Relaxed structures from a DFT study of Si substituting for Ti at the metastable form of the coincidence interface of C54 TiSi2(001) with N-terminated TiN(111)

They can include metastable forms and reference structures, such as a clean host or a free molecule. Learned potentials proposed many of the starting structures, and made any amorphous part.

A periodic cell (N76Si81Ti96), relaxed in r2SCAN with the first 59 atoms held:
253
Lattice="11.873 4.1324 0 2.3153 12.3972 0 0.2345 0.0124 21.0248" pbc="T T T"
Ti 6.356 7.856 17.347
Ti 3.435 8.077 17.347
Ti 5.11 10.427 17.323
Ti 6.681 12.847 17.29
Ti 1.513 0.639 17.364
Ti 5.979 2.877 17.383
Ti 3.102 3.053 17.412
Ti 10.534 5.026 17.408
Ti 7.616 5.262 17.356
Ti 4.733 5.464 17.391
Ti 12.098 7.407 17.391
Ti 9.21 7.651 17.359
Ti 10.799 10.035 17.421
Ti 7.928 10.238 17.39
Ti 2.23 10.663 17.45
Ti 9.538 12.677 17.424
Ti 11.206 15.053 17.409
Ti 1.791 5.681 17.458
Ti 12.423 12.433 17.457
N 4.486 2.087 18.432
N 7.726 6.929 18.438
N 1.609 2.26 18.488
N 6.113 4.529 18.548
N 10.602 6.675 18.456
N 1.984 7.333 18.47
N 6.452 9.472 18.51
N 5.291 12.108 18.544
N 3.703 9.65 18.623
N 10.833 11.763 18.592
N 7.948 11.984 18.611
N 9.711 14.342 18.601
N 14.264 16.41 18.648
N 9.004 4.4 18.669
N 12.093 9.033 18.698
N 9.258 9.31 18.657
N 12.606 14.183 18.709
N 4.814 7.095 19.03
N 3.217 4.712 19.062
Si 6.618 12.36 19.894
Si 4.128 8.533 19.989
Ti 9.077 11.016 20.009
Ti 4.155 11.219 19.973
Si 8.97 5.514 20.142
Si 1.839 1.852 20.22
Ti 4.311 2.91 20.194
Si 4.253 5.746 20.193
Ti 6.744 7.011 20.166
Ti 11.431 7.12 20.215
Si 9.136 8.355 20.225
Si 6.536 9.832 20.239
Si 9.004 14.188 20.235
Ti 11.276 15.274 20.156
Si 6.627 4.293 20.251
Si 11.645 4.557 20.297
Si 11.561 9.672 20.328
Si 11.361 12.067 20.288
Si 13.204 13.62 20.29
Si 1.997 4.238 20.426
Ti 1.834 7.019 20.368
Ti 2.786 9.044 1.21
Ti 7.578 9.044 1.244
Si 7.552 11.787 1.213
Ti 5.236 13.231 1.202
Ti 9.976 4.923 1.285
Ti 5.219 4.967 1.299
Si 5.189 7.688 1.3
Si 5.2 10.556 1.274
Si 2.756 11.759 1.292
Ti 9.935 13.177 1.252
Si 5.266 2.227 1.388
Si 0.552 2.254 1.444
Si 7.552 3.524 1.369
Si 2.876 3.555 1.414
Si 2.907 6.307 1.374
Si 7.672 6.341 1.366
Si 9.944 7.63 1.402
Si 9.972 10.408 1.353
Si 12.341 14.655 1.35
Ti 12.391 9.06 1.468
Si 12.275 11.736 1.516
Si 5.271 6.355 3.449
Si 2.8 7.692 3.447
Si 7.597 7.676 3.445
Ti 5.208 9.09 3.39
Si 2.867 10.459 3.44
Si 7.625 10.466 3.376
Si 5.155 11.824 3.38
Ti 7.578 13.176 3.428
Ti 0.48 0.78 3.475
Si 2.874 2.164 3.495
Si 5.217 3.542 3.465
Si 9.958 3.551 3.509
Ti 2.846 4.94 3.509
Ti 7.63 4.929 3.505
Si 10.039 6.316 3.484
Ti 10.002 9.045 3.516
Si 9.926 11.785 3.457
Ti 12.328 13.221 3.504
Si 10.004 14.581 3.467
Si 12.302 7.638 3.593
Si 12.379 10.447 3.578
Si 6.429 8.392 5.517
Si 3.978 9.7 5.545
Si 8.722 9.773 5.533
Ti 6.396 11.151 5.506
Si 4.048 12.486 5.536
Si 4.082 1.463 5.58
Ti 6.438 2.857 5.6
Si 4.079 4.241 5.581
Si 8.883 4.239 5.648
Si 6.357 5.562 5.606
Ti 4.032 7.023 5.59
Ti 8.744 6.959 5.615
Si 1.701 8.372 5.638
Si 8.82 12.569 5.624
Ti 1.662 2.833 5.736
Si 1.603 5.532 5.655
Si 11.108 5.622 5.667
Ti 11.112 11.088 5.657
Si 11.092 13.817 5.669
Ti 13.53 15.243 5.655
Si 11.085 8.292 5.81
Si 2.166 1.269 7.636
Si 3.984 5.571 7.624
Si 8.452 8.502 7.634
Si 6.37 9.729 7.571
Ti 4.13 11.089 7.649
Ti 4.143 2.897 7.727
Ti 1.657 6.887 7.748
Ti 6.353 6.997 7.68
Ti 8.748 11.083 7.737
Si 8.651 5.466 7.836
Si 4.092 8.355 7.836
Si 6.582 12.456 7.782
Si 11.11 12.473 7.808
Si 13.377 13.751 7.836
Si 8.763 13.862 7.848
Ti 11.141 15.236 7.81
Si 11.326 3.958 7.897
Si 1.832 4.263 7.946
Si 6.477 4.274 7.852
Si 11.272 9.784 7.877
Si 11.91 6.479 7.985
Si 8.066 6.981 9.541
Si 9.553 9.38 9.489
Si 3.198 9.755 9.533
Si 5.771 10.977 9.714
Si 5.642 8.077 9.811
Ti 4.969 5.436 9.917
Ti 3.701 12.813 9.879
Ti 10.401 5.091 9.96
Si 9.401 11.899 10.004
Ti 12.449 12.505 10.023
Ti 6.037 2.826 10.064
Si 3.22 3.085 10.075
Si 1.767 5.79 10.105
Si 12.144 7.44 10.171
Si 11.196 15.08 10.294
N 6.216 9.514 10.747
N 1.679 2.421 10.928
N 3.169 4.75 10.915
N 12.355 9.012 11.04
N 10.776 6.763 11.111
N 4.899 7.125 11.112
N 10.847 11.775 11.082
N 5.203 12.069 11.068
N 4.438 2.22 11.159
N 11.834 4.129 11.154
N 9.015 4.237 11.213
N 6.124 4.495 11.183
N 7.787 6.939 11.235
N 1.882 7.254 11.178
N 9.389 9.303 11.215
N 3.472 9.689 11.238
N 8.156 11.94 11.232
N 12.451 14.138 11.219
N 9.762 14.371 11.206
Ti 3.054 1.355 12.348
Ti 7.875 8.601 12.344
Ti 6.607 11.213 12.324
Ti 7.486 3.664 12.44
Ti 9.172 5.981 12.359
Ti 6.269 6.163 12.381
Ti 3.325 6.447 12.365
Ti 10.725 8.367 12.408
Ti 4.913 8.793 12.373
Ti 2.014 8.986 12.383
Ti 12.241 10.759 12.424
Ti 3.655 11.393 12.358
Ti 8.173 13.6 12.369
Ti 12.768 15.757 12.425
Ti 4.617 3.837 12.482
Ti 1.766 4.033 12.503
Ti 12.026 5.736 12.457
Ti 9.476 10.971 12.458
Ti 10.994 13.383 12.498
N 1.524 0.667 13.621
N 5.999 2.872 13.649
N 3.114 3.056 13.647
N 10.524 5.041 13.644
N 4.725 5.494 13.635
N 1.839 5.689 13.646
N 12.129 7.436 13.647
N 9.226 7.652 13.614
N 6.341 7.865 13.591
N 3.434 8.063 13.625
N 7.939 10.241 13.613
N 5.072 10.45 13.581
N 6.692 12.853 13.609
N 7.651 5.276 13.659
N 10.829 10.019 13.689
N 2.199 10.651 13.658
N 12.42 12.403 13.668
N 9.551 12.65 13.689
N 11.205 15.047 13.695
Ti 7.715 6.923 14.849
Ti 8.064 11.908 14.84
Ti 5.173 12.107 14.823
Ti 4.486 2.163 14.868
Ti 1.624 2.354 14.888
Ti 9.024 4.312 14.889
Ti 6.112 4.534 14.927
Ti 3.239 4.748 14.915
Ti 10.633 6.709 14.89
Ti 4.848 7.11 14.857
Ti 1.957 7.308 14.922
Ti 12.222 9.089 14.913
Ti 9.335 9.32 14.873
Ti 6.447 9.515 14.864
Ti 3.574 9.724 14.869
Ti 12.582 14.068 14.932
Ti 9.689 14.324 14.921
Ti 14.195 16.471 14.911
Ti 10.955 11.69 14.961
N 2.994 1.406 16.099
N 7.513 3.585 16.142
N 12.007 5.742 16.132
N 9.127 5.977 16.132
N 6.213 6.187 16.134
N 10.72 8.386 16.143
N 7.824 8.582 16.103
N 4.959 8.77 16.091
N 6.573 11.175 16.068
N 3.705 11.375 16.135
N 8.184 13.597 16.108
N 4.602 3.812 16.151
N 1.736 4.02 16.159
N 3.336 6.392 16.169
N 2.072 8.995 16.165
N 12.328 10.751 16.196
N 9.425 10.988 16.172
N 11.06 13.378 16.177
N 12.712 15.742 16.168

A periodic cell (N76Si81Ti96), relaxed in r2SCAN with the first 59 atoms held:
253
Lattice="11.873 4.1324 0 2.3153 12.3972 0 0.2345 0.0124 21.0248" pbc="T T T"
Ti 6.356 7.856 17.347
Ti 3.435 8.077 17.347
Ti 5.11 10.427 17.323
Ti 6.681 12.847 17.29
Ti 1.513 0.639 17.364
Ti 5.979 2.877 17.383
Ti 3.102 3.053 17.412
Ti 10.534 5.026 17.408
Ti 7.616 5.262 17.356
Ti 4.733 5.464 17.391
Ti 12.098 7.407 17.391
Ti 9.21 7.651 17.359
Ti 10.799 10.035 17.421
Ti 7.928 10.238 17.39
Ti 2.23 10.663 17.45
Ti 9.538 12.677 17.424
Ti 11.206 15.053 17.409
Ti 1.791 5.681 17.458
Ti 12.423 12.433 17.457
N 4.486 2.087 18.432
N 7.726 6.929 18.438
N 1.609 2.26 18.488
N 6.113 4.529 18.548
N 10.602 6.675 18.456
N 1.984 7.333 18.47
N 6.452 9.472 18.51
N 5.291 12.108 18.544
N 3.703 9.65 18.623
N 10.833 11.763 18.592
N 7.948 11.984 18.611
N 9.711 14.342 18.601
N 14.264 16.41 18.648
N 9.004 4.4 18.669
N 12.093 9.033 18.698
N 9.258 9.31 18.657
N 12.606 14.183 18.709
N 4.814 7.095 19.03
N 3.217 4.712 19.062
Si 6.618 12.36 19.894
Si 4.128 8.533 19.989
Ti 9.077 11.016 20.009
Ti 4.155 11.219 19.973
Si 8.97 5.514 20.142
Si 1.839 1.852 20.22
Ti 4.311 2.91 20.194
Si 4.253 5.746 20.193
Ti 6.744 7.011 20.166
Ti 11.431 7.12 20.215
Si 9.136 8.355 20.225
Si 6.536 9.832 20.239
Si 9.004 14.188 20.235
Ti 11.276 15.274 20.156
Si 6.627 4.293 20.251
Si 11.645 4.557 20.297
Si 11.561 9.672 20.328
Si 11.361 12.067 20.288
Si 13.204 13.62 20.29
Si 1.997 4.238 20.426
Ti 1.834 7.019 20.368
Ti 2.774 9.046 1.212
Ti 7.567 9.047 1.25
Si 7.534 11.785 1.219
Ti 5.224 13.228 1.19
Ti 9.918 13.172 1.247
Ti 9.964 4.927 1.292
Ti 5.212 4.97 1.298
Si 5.177 7.692 1.304
Si 5.192 10.555 1.279
Si 2.746 11.757 1.293
Si 0.535 2.245 1.429
Si 5.253 2.221 1.386
Si 7.54 3.517 1.361
Si 2.871 3.564 1.408
Si 2.899 6.314 1.38
Si 7.661 6.351 1.369
Si 9.93 7.628 1.409
Si 9.959 10.409 1.355
Si 12.322 14.653 1.351
Ti 12.378 9.062 1.463
Si 12.261 11.735 1.509
Ti 5.16 9.096 3.401
Si 7.572 10.47 3.396
Si 5.094 11.827 3.383
Ti 7.526 13.174 3.436
Ti 0.427 0.783 3.472
Si 2.843 2.16 3.459
Si 5.166 3.545 3.461
Si 9.91 3.54 3.501
Ti 2.81 4.947 3.506
Ti 7.568 4.927 3.483
Si 9.985 6.308 3.512
Si 5.231 6.361 3.456
Si 12.268 7.64 3.546
Si 2.757 7.699 3.456
Si 7.548 7.672 3.457
Ti 9.943 9.052 3.513
Si 2.816 10.459 3.459
Si 9.871 11.79 3.453
Ti 12.277 13.216 3.498
Si 9.946 14.572 3.457
Si 12.339 10.455 3.571
Si 6.383 8.401 5.529
Ti 6.32 11.164 5.529
Si 3.99 1.475 5.58
Ti 1.639 2.875 5.629
Ti 6.378 2.864 5.586
Si 8.794 4.225 5.6
Si 4.048 4.257 5.593
Si 6.324 5.566 5.617
Ti 3.98 7.023 5.602
Ti 8.734 6.977 5.644
Si 1.637 8.386 5.641
Si 3.926 9.718 5.561
Si 8.675 9.786 5.558
Ti 11.066 11.116 5.642
Si 3.985 12.534 5.56
Si 8.732 12.554 5.639
Si 11.025 13.807 5.644
Si 1.578 5.561 5.659
Si 11.102 5.573 5.725
Si 11.107 8.376 5.707
Ti 13.456 15.245 5.671
Si 1.595 1.461 7.633
Si 8.417 8.479 7.644
Si 6.288 9.749 7.594
Ti 3.97 2.884 7.719
Si 3.872 5.564 7.657
Ti 6.294 7.015 7.68
Ti 3.971 11.125 7.658
Si 6.401 4.25 7.832
Si 8.718 5.452 7.778
Ti 1.607 6.933 7.757
Si 4.032 8.353 7.842
Si 11.285 9.725 7.786
Ti 8.634 11.079 7.775
Si 11.06 12.476 7.809
Si 6.353 12.562 7.785
Si 13.335 13.8 7.84
Si 8.626 13.876 7.808
Ti 11.027 15.194 7.758
Si 1.593 4.202 7.916
Ti 11.02 6.994 7.908
Si 11.11 4.211 7.964
Si 9.636 9.259 9.449
Si 8.016 6.916 9.497
Si 3.158 9.749 9.545
Si 5.856 10.987 9.677
Si 5.637 8.098 9.814
Ti 4.968 5.452 9.9
Ti 3.807 12.816 9.866
Ti 6.046 2.841 10.043
Si 9.433 11.838 9.998
Ti 12.444 12.511 10.017
Si 3.206 3.086 10.089
Si 1.772 5.775 10.098
Si 10.603 5.029 10.219
Si 12.143 7.441 10.156
Si 11.244 15.088 10.243
N 6.241 9.505 10.776
N 1.685 2.423 10.938
N 3.163 4.753 10.913
N 9.195 4.294 11.07
N 10.79 6.612 11.137
N 4.901 7.128 11.11
N 12.348 8.994 11.067
N 10.862 11.761 11.086
N 5.239 12.059 11.069
N 4.453 2.229 11.151
N 11.87 4.165 11.19
N 6.14 4.503 11.163
N 7.831 6.905 11.205
N 1.885 7.248 11.166
N 9.417 9.273 11.185
N 3.487 9.697 11.244
N 8.182 11.932 11.22
N 12.477 14.148 11.215
N 9.799 14.418 11.177
Ti 7.878 8.597 12.307
Ti 6.62 11.208 12.313
Ti 8.193 13.598 12.349
Ti 3.081 1.356 12.351
Ti 7.475 3.658 12.433
Ti 9.154 6.006 12.429
Ti 6.273 6.162 12.37
Ti 3.328 6.45 12.361
Ti 10.733 8.368 12.414
Ti 4.927 8.79 12.374
Ti 2.026 8.973 12.379
Ti 12.25 10.748 12.418
Ti 3.687 11.377 12.372
Ti 4.633 3.842 12.47
Ti 1.773 4.028 12.514
Ti 12.068 5.74 12.53
Ti 9.488 10.955 12.453
Ti 11.005 13.386 12.474
Ti 12.767 15.715 12.489
N 1.55 0.656 13.636
N 6.016 2.873 13.633
N 3.133 3.057 13.644
N 4.732 5.493 13.631
N 1.847 5.688 13.647
N 9.231 7.653 13.617
N 6.352 7.862 13.583
N 3.442 8.059 13.626
N 7.95 10.233 13.603
N 5.087 10.446 13.585
N 6.717 12.85 13.604
N 10.541 5.031 13.661
N 7.657 5.27 13.653
N 12.135 7.439 13.662
N 10.837 10.012 13.686
N 2.22 10.647 13.662
N 12.425 12.401 13.66
N 9.564 12.646 13.677
N 11.209 15.05 13.68
Ti 7.723 6.918 14.84
Ti 8.078 11.906 14.839
Ti 5.193 12.106 14.826
Ti 4.504 2.163 14.86
Ti 1.642 2.354 14.897
Ti 9.035 4.308 14.894
Ti 6.133 4.538 14.911
Ti 3.251 4.746 14.915
Ti 10.644 6.7 14.9
Ti 4.854 7.108 14.854
Ti 1.962 7.306 14.926
Ti 12.229 9.081 14.907
Ti 9.339 9.301 14.859
Ti 6.455 9.513 14.856
Ti 3.577 9.725 14.862
Ti 12.59 14.068 14.924
Ti 9.716 14.324 14.905
Ti 14.21 16.466 14.927
Ti 10.961 11.687 14.957
N 3.008 1.407 16.099
N 7.517 3.583 16.141
N 4.613 3.812 16.145
N 12.015 5.742 16.139
N 9.13 5.976 16.133
N 6.216 6.186 16.132
N 10.724 8.385 16.145
N 7.825 8.58 16.101
N 4.963 8.771 16.088
N 6.584 11.17 16.068
N 3.715 11.372 16.138
N 8.195 13.597 16.102
N 1.742 4.022 16.162
N 3.34 6.392 16.168
N 2.076 8.993 16.165
N 12.33 10.749 16.195
N 9.43 10.98 16.165
N 11.065 13.372 16.175
N 12.717 15.74 16.17

A slab (N76Si81Ti96, net moment 0.6 μB), relaxed in r2SCAN with the first 59 atoms held:
253
Lattice="11.873 4.1324 0 2.3153 12.3972 0 0 0 33.23" pbc="T T F"
Ti 6.681 12.847 12.448
Ti 1.513 0.639 12.522
Ti 5.979 2.877 12.541
Ti 7.616 5.262 12.514
Ti 4.733 5.464 12.549
Ti 12.098 7.407 12.549
Ti 9.21 7.651 12.517
Ti 6.356 7.856 12.505
Ti 3.435 8.077 12.505
Ti 7.928 10.238 12.548
Ti 5.11 10.427 12.481
Ti 3.102 3.053 12.57
Ti 10.534 5.026 12.566
Ti 1.791 5.681 12.616
Ti 10.799 10.035 12.579
Ti 2.23 10.663 12.608
Ti 12.423 12.433 12.615
Ti 9.538 12.677 12.582
Ti 11.206 15.053 12.567
N 4.486 2.087 13.59
N 1.609 2.26 13.645
N 10.602 6.675 13.614
N 7.726 6.929 13.596
N 1.984 7.333 13.628
N 6.113 4.529 13.705
N 6.452 9.472 13.668
N 5.291 12.108 13.702
N 9.004 4.4 13.827
N 9.258 9.31 13.815
N 3.703 9.65 13.781
N 10.833 11.763 13.75
N 7.948 11.984 13.769
N 2.391 12.278 13.806
N 9.711 14.342 13.759
N 12.093 9.033 13.856
N 12.606 14.183 13.867
N 3.217 4.712 14.22
N 4.814 7.095 14.188
Si 4.128 8.533 15.147
Ti 4.155 11.219 15.131
Si 6.618 12.36 15.052
Ti 9.077 11.016 15.167
Si 8.97 5.514 15.3
Ti 6.744 7.011 15.324
Ti 11.276 15.274 15.314
Si 1.839 1.852 15.378
Ti 4.311 2.91 15.352
Si 6.627 4.293 15.409
Si 4.253 5.746 15.351
Ti 11.431 7.12 15.373
Si 9.136 8.355 15.383
Si 6.536 9.832 15.397
Si 11.361 12.067 15.446
Si 13.204 13.62 15.448
Si 9.004 14.188 15.393
Si 11.645 4.557 15.455
Ti 1.834 7.019 15.526
Si 11.561 9.672 15.485
Si 1.997 4.238 15.583
Si 12.453 12.416 5.595
N 12.562 13.948 6.446
N 4.495 2.138 6.513
N 1.601 2.348 6.52
N 8.998 4.272 6.508
N 6.106 4.519 6.519
N 3.209 4.758 6.516
N 10.603 6.692 6.517
N 7.723 6.907 6.516
N 4.813 7.127 6.502
N 1.847 7.418 6.453
N 9.36 9.322 6.507
N 6.461 9.517 6.501
N 11.074 11.75 6.454
N 8.105 11.917 6.499
N 5.195 12.128 6.501
N 14.171 16.458 6.505
N 12.219 9.126 6.596
N 3.54 9.717 6.579
N 9.726 14.286 6.586
Ti 2.988 1.402 7.339
Ti 9.099 5.954 7.347
Ti 6.213 6.192 7.347
Ti 3.32 6.414 7.315
Ti 7.848 8.579 7.34
Ti 9.468 10.977 7.31
Ti 6.584 11.187 7.327
Ti 12.68 15.731 7.311
Ti 7.472 3.596 7.376
Ti 4.596 3.806 7.357
Ti 1.729 3.989 7.387
Ti 11.975 5.736 7.355
Ti 10.707 8.335 7.378
Ti 4.977 8.792 7.358
Ti 3.705 11.419 7.357
Ti 8.164 13.589 7.364
Ti 2.158 9.049 7.593
Ti 12.326 10.66 7.596
Ti 10.993 13.412 7.587
N 10.493 5.007 8.849
N 6.332 7.847 8.844
N 7.979 10.251 8.834
N 5.08 10.467 8.849
N 6.701 12.866 8.847
N 1.493 0.666 8.854
N 5.991 2.856 8.865
N 3.099 3.082 8.86
N 7.615 5.233 8.855
N 4.708 5.468 8.858
N 1.84 5.691 8.882
N 12.099 7.417 8.875
N 9.226 7.635 8.858
N 3.443 8.053 8.863
N 10.834 10.043 8.889
N 2.177 10.67 8.866
N 9.59 12.626 8.871
N 11.213 15.021 8.874
N 12.448 12.418 8.954
Ti 4.492 2.164 10.028
Ti 1.601 2.345 10.05
Ti 8.993 4.28 10.038
Ti 10.606 6.664 10.031
Ti 7.712 6.89 10.033
Ti 4.825 7.127 10.025
Ti 9.35 9.301 10.036
Ti 6.467 9.522 10.013
Ti 8.092 11.923 10.017
Ti 5.19 12.125 9.996
Ti 6.093 4.529 10.063
Ti 3.214 4.746 10.071
Ti 1.954 7.329 10.143
Ti 12.222 9.066 10.107
Ti 3.59 9.737 10.08
Ti 10.961 11.697 10.145
Ti 2.315 12.315 10.059
Ti 12.582 14.074 10.127
Ti 9.684 14.33 10.081
N 6.581 11.176 11.227
N 2.992 1.412 11.257
N 7.5 3.586 11.303
N 4.597 3.81 11.307
N 1.731 4.008 11.325
N 11.999 5.735 11.286
N 9.12 5.966 11.289
N 6.206 6.178 11.285
N 3.335 6.388 11.336
N 10.714 8.365 11.3
N 7.827 8.575 11.262
N 4.972 8.771 11.259
N 2.074 9.008 11.345
N 9.428 10.98 11.329
N 3.709 11.392 11.301
N 11.058 13.379 11.348
N 8.185 13.595 11.268
N 12.706 15.751 11.334
N 12.323 10.747 11.37
Ti 3.026 9.07 17.39
Ti 7.819 9.075 17.432
Si 7.785 11.812 17.411
Ti 10.169 13.198 17.425
Ti 5.478 13.252 17.376
Si 7.787 3.545 17.539
Ti 5.461 4.993 17.48
Ti 10.214 4.954 17.47
Si 5.428 7.722 17.492
Si 10.208 10.431 17.532
Si 5.451 10.58 17.476
Si 3.004 11.789 17.476
Si 12.573 14.676 17.527
Si 5.506 2.243 17.572
Si 0.786 2.264 17.617
Si 3.119 3.59 17.594
Si 3.151 6.335 17.559
Si 7.912 6.377 17.555
Si 10.184 7.658 17.586
Ti 12.63 9.091 17.646
Si 12.512 11.765 17.695
Si 3.135 2.183 19.643
Si 5.442 3.575 19.644
Si 5.512 6.379 19.626
Si 3.034 7.735 19.625
Si 7.812 7.71 19.638
Ti 5.454 9.118 19.612
Si 3.11 10.474 19.606
Si 7.864 10.49 19.58
Si 10.152 11.821 19.631
Si 5.389 11.863 19.588
Ti 7.804 13.204 19.637
Si 10.22 14.591 19.62
Ti 0.72 0.801 19.67
Si 0.686 3.546 19.724
Si 10.172 3.581 19.665
Ti 7.847 4.949 19.672
Ti 3.097 4.976 19.699
Si 10.26 6.33 19.677
Ti 10.211 9.084 19.693
Ti 12.555 13.25 19.684
Si 12.603 10.482 19.752
Ti 6.68 2.889 21.737
Ti 4.25 7.022 21.736
Si 4.236 9.785 21.748
Ti 6.631 11.152 21.707
Si 4.289 1.499 21.796
Ti 1.931 2.896 21.793
Si 9.062 4.239 21.8
Si 4.307 4.256 21.816
Si 1.879 5.647 21.845
Si 6.616 5.638 21.783
Ti 9.036 7.054 21.782
Si 1.939 8.44 21.823
Si 6.688 8.432 21.771
Si 8.965 9.796 21.789
Ti 11.356 11.169 21.816
Si 4.274 12.555 21.791
Si 9.053 12.559 21.789
Si 11.323 13.9 21.844
Ti 13.769 15.291 21.752
Si 11.4 5.629 21.856
Si 11.387 8.409 21.86
Si 9.107 5.643 23.818
Si 4.307 5.667 23.829
Si 4.468 8.398 23.803
Si 2.052 1.52 23.89
Si 11.36 4.145 23.929
Si 6.525 4.229 23.897
Si 1.737 4.295 23.881
Si 8.804 8.496 23.935
Si 6.675 9.786 23.94
Si 11.569 9.761 23.917
Ti 4.241 11.17 23.926
Si 6.664 12.445 23.861
Si 11.609 12.567 23.942
Si 8.761 13.921 23.896
Si 13.629 13.946 23.936
Ti 4.249 2.932 24.031
Ti 6.673 6.966 23.951
Ti 1.985 7.06 24.016
Ti 9.055 11.158 23.999
Ti 11.266 15.298 24.037
Ti 11.33 7.013 24.067
Si 10.147 13.13 25.616
Si 2.912 4.943 25.723
Si 7.794 5.056 25.747
Si 3.288 9.22 25.667
Si 10.141 9.383 25.717
Si 0.798 0.973 25.766
Ti 10.236 4.902 25.998
Si 9.324 7.197 25.967
Si 5.661 10.456 26.006
Ti 5.641 13.115 25.977
Ti 6.556 2.844 26.11
Ti 5.366 5.324 26.054
Si 5.437 7.965 26.052
Si 4.115 3.092 26.702
